Relaxed structures: amorphous Ta67N33

A learned potential made each cell by melting and quenching, and DFT then relaxed it at 0 K.

A cell of the glass, with its volume free (33 N and 67 Ta atoms), relaxed in r2SCAN:
100
Lattice="11.2354 0 0 0 11.2354 0 0 0 11.2354" pbc="T T T"
Ta 3.081 10.917 0.025
Ta 1.406 6.477 0.364
Ta 8.016 1.283 0.53
N 2.825 3.148 0.632
Ta 7.09 7.622 0.734
Ta 6.625 4.507 0.754
N 10.199 1.272 0.878
N 6.374 2.407 0.901
Ta 0.211 10.646 0.996
Ta 4.438 2.035 1.361
Ta 9.627 3.339 1.352
Ta 4.382 6.525 1.425
N 4.622 0.014 1.588
Ta 1.194 1.974 1.604
Ta 2.086 8.769 1.658
N 9.641 9.985 1.726
Ta 10.343 7.931 1.92
Ta 4.777 9.218 1.931
N 6.31 6.064 2.055
Ta 2.832 4.285 2.468
Ta 0.087 5.022 2.485
Ta 7.792 9.628 2.466
N 7.612 0.516 2.748
Ta 8.26 5.556 2.775
Ta 9.883 0.792 2.927
Ta 7.197 2.586 2.87
N 8.212 7.669 2.895
Ta 2.662 11.211 2.941
N 10.944 2.632 2.966
N 3.864 6.07 3.374
Ta 1.806 6.892 3.521
Ta 5.53 0.093 3.688
Ta 5.98 7.172 3.837
N 5.66 9.221 3.858
Ta 0.385 9.538 4.12
Ta 4.419 2.509 4.242
Ta 1.316 2.277 4.319
Ta 10.097 6.77 4.398
N 9.859 10.653 4.503
Ta 9.783 3.399 4.553
N 6.349 1.897 4.727
N 2.739 3.687 4.705
Ta 3.485 8.897 4.67
N 8.562 5.287 4.901
Ta 8.12 0.689 4.983
Ta 4.064 5.214 5.175
Ta 6.945 3.967 5.284
Ta 1.095 4.891 5.285
Ta 3.179 0.078 5.806
N 5.809 6.004 5.832
Ta 9.136 9.332 5.945
Ta 6.238 9.61 5.896
Ta 11.037 0.53 5.984
N 2.959 7.443 6.187
Ta 0.571 7.548 6.293
N 1.628 1.42 6.514
Ta 7.494 6.966 6.503
N 9.599 7.366 6.508
Ta 5.866 1.353 6.709
Ta 9.617 5.213 6.746
N 9.013 0.147 6.902
Ta 3.29 2.646 6.914
Ta 8.849 2.255 7.179
N 3.677 4.629 7.218
Ta 4.879 7.597 7.176
Ta 0.352 2.994 7.261
N 0.733 5.438 7.254
Ta 2.356 9.051 7.533
Ta 5.727 4.403 7.66
N 6.455 10.741 7.68
Ta 2.707 6.087 8.083
N 0.277 8.655 8.12
N 9.899 3.812 8.192
N 4.751 2.451 8.343
Ta 10.251 10.41 8.26
Ta 1.673 0.476 8.523
Ta 4.525 10.687 8.543
Ta 9.661 7.636 8.63
Ta 6.878 8.921 8.786
Ta 7.75 0.499 9.045
Ta 11.15 5.291 9.157
N 1.066 2.497 9.264
N 2.631 9.912 9.46
Ta 8.443 3.742 9.659
Ta 6.38 6.109 9.673
N 2.052 5.297 9.822
Ta 3.182 2.161 9.904
Ta 5.981 2.517 9.956
N 8.17 7.676 10.122
Ta 0.82 8.889 10.11
N 11.212 10.81 10.1
Ta 10.608 1.516 10.151
N 11.038 7.05 10.237
Ta 4.203 8.331 10.239
N 10.225 3.999 10.665
Ta 3.865 4.765 10.751
Ta 8.915 9.626 10.841
Ta 1.026 3.825 11.007
Ta 6.052 10.526 11.128
Ta 9.326 6.032 11.202

A cell of the glass, with its volume free (33 N and 67 Ta atoms), relaxed in r2SCAN:
100
Lattice="11.2795 0 0 0 11.2795 0 0 0 11.2795" pbc="T T T"
Ta 1.76 3.009 0.145
Ta 9.702 9.469 0.133
N 8.741 0.203 0.182
Ta 5.435 7.792 0.302
Ta 3.522 5.698 0.397
Ta 2.871 8.968 0.408
Ta 4.998 1.048 0.489
N 1.385 5.049 0.535
Ta 8.897 6.552 0.542
Ta 7.014 10.563 0.535
Ta 0.638 6.995 0.661
N 1.225 1.076 0.8
N 3.613 10.924 0.808
Ta 10.543 4.171 0.922
N 9.606 2.255 1.294
Ta 0.553 10.351 1.655
N 10.438 6.078 1.845
Ta 4.738 3.619 1.916
N 6.55 4.544 1.993
Ta 7.609 8.347 2.233
Ta 9.103 0.343 2.333
Ta 8.138 3.379 2.416
Ta 4.849 9.697 2.378
N 4.422 1.744 2.488
N 3.69 5.419 2.477
Ta 5.674 6.288 2.475
N 2.522 9.518 2.502
Ta 2.823 0.412 2.647
Ta 0.097 2 2.663
Ta 1.897 4.283 2.704
Ta 2.803 7.392 2.701
N 7.133 10.403 2.651
Ta 10.317 7.794 3.061
Ta 6.175 0.983 3.27
N 8.076 1.708 3.614
N 1.858 2.245 3.74
Ta 10.433 4.941 3.654
N 8.598 8.223 4.18
N 8.601 4.264 4.325
Ta 7.795 6.288 4.307
Ta 3.769 2.443 4.472
N 5.706 5.968 4.495
Ta 1.975 9.315 4.508
Ta 3.695 5.279 4.624
Ta 7.205 9.697 4.645
Ta 4.905 8.047 4.73
Ta 1.018 6.615 4.795
Ta 9.508 2.116 4.941
N 11.207 8.52 4.97
Ta 10.333 10.495 5.104
N 6.494 0.331 5.221
Ta 1.413 0.641 5.191
Ta 4.455 10.964 5.334
Ta 1.223 3.511 5.521
N 3.567 9.146 5.851
N 2.183 5.405 6.107
Ta 9.466 7.482 6.113
Ta 5.951 2.064 6.254
N 9.572 0.65 6.428
N 6.824 3.828 6.417
Ta 8.745 4.388 6.487
Ta 5.828 5.586 6.485
N 7.552 6.731 6.455
N 1.006 1.836 6.821
Ta 3.135 7.238 6.928
Ta 0.48 8.639 7.04
Ta 7.566 11.071 6.951
Ta 0.382 5.527 7.347
Ta 6.292 8.362 7.256
Ta 3.103 1.506 7.468
Ta 3.505 4.332 7.482
Ta 2.844 10.034 7.644
Ta 0.108 0.175 7.83
N 9.691 5.752 7.854
Ta 8.933 1.896 8.063
N 4.872 2.56 8.084
N 4.384 8.314 8.172
N 1.223 7.306 8.405
Ta 9.257 9.44 8.397
Ta 0.775 2.934 8.533
Ta 6.684 3.677 8.612
Ta 7.791 6.309 8.573
N 6.879 9.979 8.617
Ta 5.91 0.846 9.005
Ta 4.857 6.346 9.185
Ta 9.605 4.195 9.44
Ta 10.376 7.182 9.433
N 2.544 2.373 9.485
Ta 1.821 5.816 9.632
Ta 4.918 9.605 9.632
N 10.343 10.695 9.593
Ta 0.777 9.375 9.822
N 2.843 9.723 9.752
Ta 7.492 8.414 10.102
Ta 4.362 3.286 10.205
Ta 2.507 0.426 10.328
N 11.186 3.144 10.449
Ta 10.641 1.026 10.867
Ta 7.822 2.066 10.972
Ta 6.667 4.878 11.146

A cell of the glass, with its volume free (33 N and 67 Ta atoms), relaxed in r2SCAN:
100
Lattice="11.2821 0 0 0 11.2821 0 0 0 11.2821" pbc="T T T"
N 1.722 9.282 0.278
Ta 9.595 10.76 0.517
Ta 4.295 0.426 0.554
N 6.381 0.363 0.556
Ta 6.726 5.148 0.605
Ta 11.172 8.373 0.64
Ta 3.813 5.768 0.903
N 7.603 9.409 1.129
Ta 1.501 11.238 1.179
Ta 9.157 6.12 1.311
N 8.433 2.2 1.361
Ta 2.693 2.816 1.37
N 2.004 4.947 1.401
Ta 6.346 2.19 1.489
Ta 0.008 4.39 1.46
Ta 6.093 7.913 1.49
N 3.853 7.763 1.594
N 10.811 0.692 1.76
N 5.648 5.995 2.24
Ta 2.186 8.784 2.427
Ta 6.299 10.614 2.527
Ta 8.807 8.714 2.559
Ta 8.87 0.876 2.783
Ta 8.232 3.638 2.876
Ta 0.424 2.013 3.072
Ta 5.079 4.156 3.078
Ta 0.116 7.148 3.162
N 3.244 3.115 3.339
N 5.343 8.917 3.321
Ta 10.935 10.136 3.291
Ta 4.245 1.255 3.386
N 9.356 6.794 3.392
Ta 2.042 4.865 3.563
Ta 7.387 6.171 3.577
Ta 4.347 7.062 3.595
Ta 10.265 4.819 3.998
N 2.155 7.084 3.962
N 5.984 0.379 4.368
N 6.756 4.363 4.379
Ta 2.081 10.896 4.401
N 9.83 0.149 4.529
Ta 6.504 2.365 4.934
Ta 6.478 8.45 4.934
N 0.99 1.123 5.148
Ta 7.875 10.843 5.094
Ta 9.395 2.104 5.229
N 3.542 0.953 5.289
Ta 9.461 7.74 5.313
Ta 3.48 3.331 5.443
Ta 0.979 8.472 5.389
N 7.558 6.684 5.633
N 4.738 7.284 5.665
Ta 0.655 2.987 5.756
N 1.714 4.779 5.782
Ta 5.525 5.279 5.963
N 10.176 3.979 6.104
Ta 8.265 4.653 6.082
Ta 2.806 6.494 6.149
Ta 5.11 11.184 6.248
Ta 10.861 11.038 6.266
Ta 11.177 5.829 6.69
Ta 2.355 1.005 6.922
N 6.568 3.516 6.935
N 3.981 4.558 7.16
Ta 7.683 1.695 7.3
Ta 5.067 8.297 7.481
Ta 2.41 9.396 7.459
Ta 7.922 7.094 7.66
Ta 4.877 2.588 7.895
Ta 2.075 3.909 7.888
N 3.231 7.42 7.947
Ta 10.465 8.447 7.916
Ta 7.981 10.044 7.89
N 10.308 10.458 8.216
Ta 10.353 3.378 8.341
N 2.237 11.216 8.718
Ta 7.202 4.336 8.811
Ta 1.431 7.026 8.871
Ta 4.367 10.81 8.919
Ta 4.07 5.595 9.017
Ta 9.575 0.767 9.205
N 8.325 2.55 9.194
N 0.933 3.04 9.427
N 5.015 8.889 9.541
Ta 9.83 5.919 9.719
N 4.625 1.483 9.787
Ta 6.297 7.087 9.814
Ta 0.754 10.197 9.773
Ta 6.692 1.226 9.935
Ta 2.512 1.637 9.864
N 10.985 8.084 9.865
N 8.288 10.654 10.05
N 2.769 6.589 10.51
Ta 1.647 4.637 10.596
Ta 8.653 8.279 10.605
Ta 4.83 3.422 10.792
Ta 6.369 9.86 10.77
Ta 3.56 8.521 11.007
Ta 0.047 2.066 11.1
Ta 8.84 3.383 11.09

A cell of the glass, with its volume free (33 N and 67 Ta atoms), relaxed in r2SCAN:
100
Lattice="11.2449 0 0 0 11.2449 0 0 0 11.2449" pbc="T T T"
N 2.399 2.896 0.094
Ta 9.287 3.581 0.077
Ta 0.363 9.418 0.127
N 6.968 9.846 0.148
Ta 1.904 6.52 0.773
Ta 3.537 8.878 0.787
N 2.115 10.46 0.78
N 10.602 0.065 0.898
Ta 0.8 3.948 0.9
Ta 10.226 6.775 0.864
N 8.201 7.33 0.874
Ta 1.218 1.072 0.977
Ta 6.713 2.441 0.988
Ta 5.405 11.017 0.98
Ta 8.277 11.183 1.028
Ta 7.003 5.267 1.437
Ta 6.394 8.267 1.434
N 4.711 1.795 1.456
Ta 4.133 3.978 1.459
N 8.385 3.381 1.941
N 2.504 5.018 2.147
Ta 10.261 2.13 2.507
N 1.079 2.473 2.526
Ta 4.295 6.537 2.584
N 2.674 8.059 2.614
Ta 10.401 10.143 2.713
Ta 1.933 10.137 2.83
N 8.853 0.51 2.94
Ta 9.553 4.884 2.974
Ta 0.488 7.592 3.034
N 6.495 6.491 3.088
Ta 8.62 7.508 3.079
Ta 4.604 9.379 3.288
Ta 5.168 1.345 3.411
Ta 7.719 2.301 3.708
Ta 1.024 4.396 3.656
Ta 7.268 10.395 3.679
Ta 5.903 4.495 4.026
N 10.296 8.238 4.314
Ta 1.157 1.548 4.44
N 8.097 4.284 4.384
N 1.544 6.274 4.356
N 5.402 10.84 4.528
Ta 9.489 0.431 4.933
Ta 2.585 8.008 4.896
N 2.221 3.409 5.008
Ta 6.046 7.326 4.979
N 6.158 2.63 5.188
Ta 3.387 10.912 5.173
Ta 9.868 3.317 5.277
Ta 3.349 5.233 5.326
Ta 0.304 9.742 5.384
Ta 11.009 6.232 5.462
Ta 3.987 2.491 5.563
Ta 8.722 8.675 5.651
Ta 8.225 5.697 5.845
N 7.958 10.734 5.941
Ta 6.059 9.995 6.287
N 3.284 7.041 6.546
N 2.101 9.744 6.455
Ta 7.343 1.496 6.652
Ta 0.923 3.695 6.791
N 9.938 4.945 6.832
Ta 6.08 4.186 6.885
N 10.34 9.008 7.074
Ta 10.78 1.263 7.189
Ta 2.097 0.617 7.293
Ta 3.751 9.012 7.457
Ta 1.572 6.464 7.727
Ta 6.935 7.57 7.915
Ta 4.839 0.591 8.049
Ta 3.49 3.348 8.002
Ta 4.43 6.083 7.988
Ta 9.838 7.194 7.968
Ta 8.911 10.261 7.97
Ta 9.184 3.366 8.085
N 8.897 1.164 8.299
N 7.075 3.039 8.342
Ta 0.709 9.642 8.324
N 3.037 1.456 8.931
N 6.305 5.798 9.042
N 4.81 7.882 8.968
Ta 7.091 1.362 9.548
Ta 1.063 2.341 9.542
N 9.077 4.626 9.608
Ta 2.757 7.953 9.705
Ta 5.72 9.569 9.716
N 10.353 9.844 9.706
Ta 11.156 5.198 9.758
Ta 5.755 3.951 9.865
N 1.483 6.412 9.85
N 9.918 7.045 10.015
Ta 2.751 10.824 10.021
Ta 10.102 0.658 10.146
Ta 2.832 4.72 10.089
Ta 7.93 6.146 10.239
Ta 8.655 8.863 10.513
Ta 4.151 1.899 10.665
Ta 4.959 6.559 10.861
N 8.492 1.659 11.158

A cell of the glass, with its volume free (33 N and 67 Ta atoms), relaxed in r2SCAN:
100
Lattice="11.2896 0 0 0 11.2896 0 0 0 11.2896" pbc="T T T"
Ta 6.928 0.299 0.193
N 6.566 9.425 0.345
N 2.063 4.408 0.372
Ta 10.101 8.076 0.402
Ta 2.902 11.128 0.479
Ta 4.076 4.962 0.558
N 10.736 6.129 0.607
Ta 8.915 2.259 0.661
N 6.836 2.359 0.689
Ta 4.772 1.894 0.822
Ta 6.102 7.385 0.987
N 8.936 0.146 1.218
N 9.638 4.01 1.348
Ta 11.273 0.443 1.429
Ta 3.296 8.143 1.414
Ta 2.082 2.652 1.509
Ta 6.614 4.27 1.494
Ta 1.339 5.953 1.664
N 7.674 6.149 1.714
Ta 8.198 9.549 1.744
Ta 5.414 10.209 2.004
N 3.459 10.118 2.37
Ta 9.58 5.721 2.635
Ta 10.849 3.108 2.819
N 6.568 8.624 2.873
Ta 1.542 9.956 3.01
Ta 4.617 3.339 3.075
Ta 4.117 6.058 3.09
Ta 10.49 8.488 3.211
Ta 9.029 0.59 3.305
N 0.139 6.555 3.328
N 10.854 10.701 3.3
Ta 3.37 0.746 3.351
Ta 6.935 6.733 3.664
Ta 1.904 7.452 4.041
Ta 6.177 0.978 4.053
Ta 7.62 3.741 4.248
N 9.723 4.365 4.325
Ta 4.382 9.098 4.321
Ta 0.586 0.996 4.396
Ta 2.196 3.483 4.354
N 8.125 1.84 4.612
Ta 7.3 9.683 4.648
N 5.77 2.96 4.789
Ta 0.243 5.275 5.001
N 2.447 1.517 5.228
N 10.198 8.083 5.159
Ta 10.117 10.285 5.335
Ta 5.02 4.797 5.424
N 7.057 5.36 5.46
Ta 8.983 6.337 5.541
Ta 9.995 2.586 5.604
N 7.573 7.876 5.577
Ta 2.433 10.612 5.838
Ta 4.393 1.931 5.97
N 1.699 6.726 5.973
Ta 7.86 0.861 6.411
Ta 0.075 7.85 6.732
Ta 3.361 7.887 6.674
Ta 2.511 4.952 6.797
N 10.613 5.834 6.859
Ta 6.309 6.806 6.88
N 4.341 6.073 7.02
N 1.713 9.157 7.068
Ta 5.256 10.301 7.135
Ta 7.505 4.138 7.235
Ta 1.889 1.882 7.306
N 10.314 9.707 7.26
N 3.563 0.36 7.36
Ta 8.198 9.1 7.384
Ta 10.59 0.493 7.695
Ta 0.015 4.043 7.859
N 7.533 2.296 8.138
Ta 4.762 4.026 8.153
Ta 9.177 6.226 8.413
N 7.39 7.34 8.521
N 4.04 8.895 8.455
N 1.636 5.436 8.598
N 6.622 9.723 8.653
Ta 2.354 10.243 8.714
Ta 7.309 0.335 8.947
Ta 10.603 8.99 9.104
Ta 9.376 2.735 9.166
Ta 4.156 1.323 9.258
Ta 2.507 3.782 9.644
N 10.234 4.894 9.611
Ta 6.284 5.946 9.726
N 4.177 5.325 9.786
Ta 3.635 7.317 9.829
Ta 6.616 2.949 9.956
Ta 0.579 6.422 9.973
Ta 0.87 1.329 10.064
Ta 7.783 8.603 10.127
Ta 5.049 9.723 10.166
Ta 9.661 11.043 10.496
N 2.909 1.832 10.893
Ta 1.193 9.233 11.1
Ta 11.229 3.99 11.226
Ta 8.686 5.345 11.193
N 2.053 7.219 11.251

A cell of the glass, with its volume free (33 N and 67 Ta atoms), relaxed in r2SCAN:
100
Lattice="11.2514 0 0 0 11.2514 0 0 0 11.2514" pbc="T T T"
Ta 0.774 2.297 0.095
Ta 1.92 11.051 0.113
Ta 6.048 3.004 0.438
Ta 6.681 8.008 0.373
Ta 3.005 4.533 0.477
N 4.534 8.37 0.502
N 0.382 7.736 0.655
Ta 9.766 6.685 0.816
Ta 2.44 8.54 0.785
Ta 7.374 0.386 0.952
Ta 9.033 2.767 1.17
Ta 10.346 0.05 1.333
N 4.012 2.771 1.327
N 1.179 0.973 1.707
Ta 0.097 4.433 1.808
Ta 7.291 5.045 1.808
Ta 4.564 6.733 1.784
Ta 8.684 9.246 1.973
Ta 4.418 0.91 2.136
N 9.325 4.852 2.114
Ta 0.13 8.576 2.522
Ta 2.259 2.732 2.697
Ta 4.663 4.016 2.983
Ta 2.134 5.758 3.046
N 5.744 5.716 3.148
Ta 6.202 10.192 3.19
Ta 11.078 1.789 3.27
Ta 6.687 2.151 3.339
Ta 6.891 7.48 3.272
Ta 1.728 10.896 3.254
Ta 9.665 6.555 3.542
N 5.002 8.366 3.455
Ta 2.986 8.312 3.79
N 5.265 0.61 4.041
Ta 9.289 3.741 4.017
Ta 8.695 0.689 4.056
N 2.924 4.181 4.198
N 11.117 5.273 4.252
N 1.133 9.195 4.403
N 1.609 1.872 4.459
N 5.715 3.384 4.749
Ta 6.834 5.13 4.825
N 2.343 6.684 4.87
Ta 8.329 9.091 4.926
Ta 10.667 10.316 4.948
Ta 3.482 1.083 5.014
Ta 1.041 3.94 5.207
Ta 0.391 7.423 5.279
Ta 5.227 8.526 5.589
N 6.934 7.113 5.79
Ta 6.202 0.02 5.861
N 8.476 4.248 5.878
Ta 4.066 3.852 6.041
Ta 0.535 1.164 6.086
Ta 7.067 2.706 6.324
Ta 2.233 9.862 6.251
N 4.232 10.54 6.353
Ta 8.816 6.219 6.598
N 4.867 1.934 6.694
Ta 3.02 7.034 6.713
N 2.143 4.512 6.982
N 10.675 7.048 7.024
Ta 8.827 0.246 7.213
Ta 9.79 3.351 7.229
Ta 7.316 8.535 7.447
Ta 5.771 5.882 7.49
Ta 10.121 8.875 7.526
Ta 3.368 0.84 7.828
Ta 0.445 5.549 7.752
N 5.08 7.796 7.774
N 10.623 1.536 7.891
N 6.969 10.568 8.033
Ta 1.374 2.791 8.148
Ta 4.886 9.778 8.236
N 9.399 5.149 8.4
Ta 5.266 3.106 8.521
N 2.23 6.795 8.696
Ta 0.549 11.142 8.666
Ta 3.256 4.91 8.824
N 9.872 10.369 8.983
Ta 2.126 8.919 9.066
Ta 6.627 0.953 9.346
N 4.608 0.243 9.434
Ta 7.853 3.787 9.35
N 1.988 1.277 9.528
Ta 8.457 6.762 9.524
Ta 4.213 7.421 9.823
Ta 8.058 9.867 9.848
Ta 9.582 1.434 9.861
Ta 10.483 4.481 10.1
N 4.433 3.914 10.292
Ta 5.934 5.453 10.393
Ta 3.732 1.874 10.505
Ta 1.198 6.424 10.536
N 11.195 0.322 10.717
Ta 10.786 9.27 10.715
N 7.761 2.098 10.785
N 1.012 4.354 11.137
N 8.806 8.303 11.092
Ta 4.771 10.314 11.149
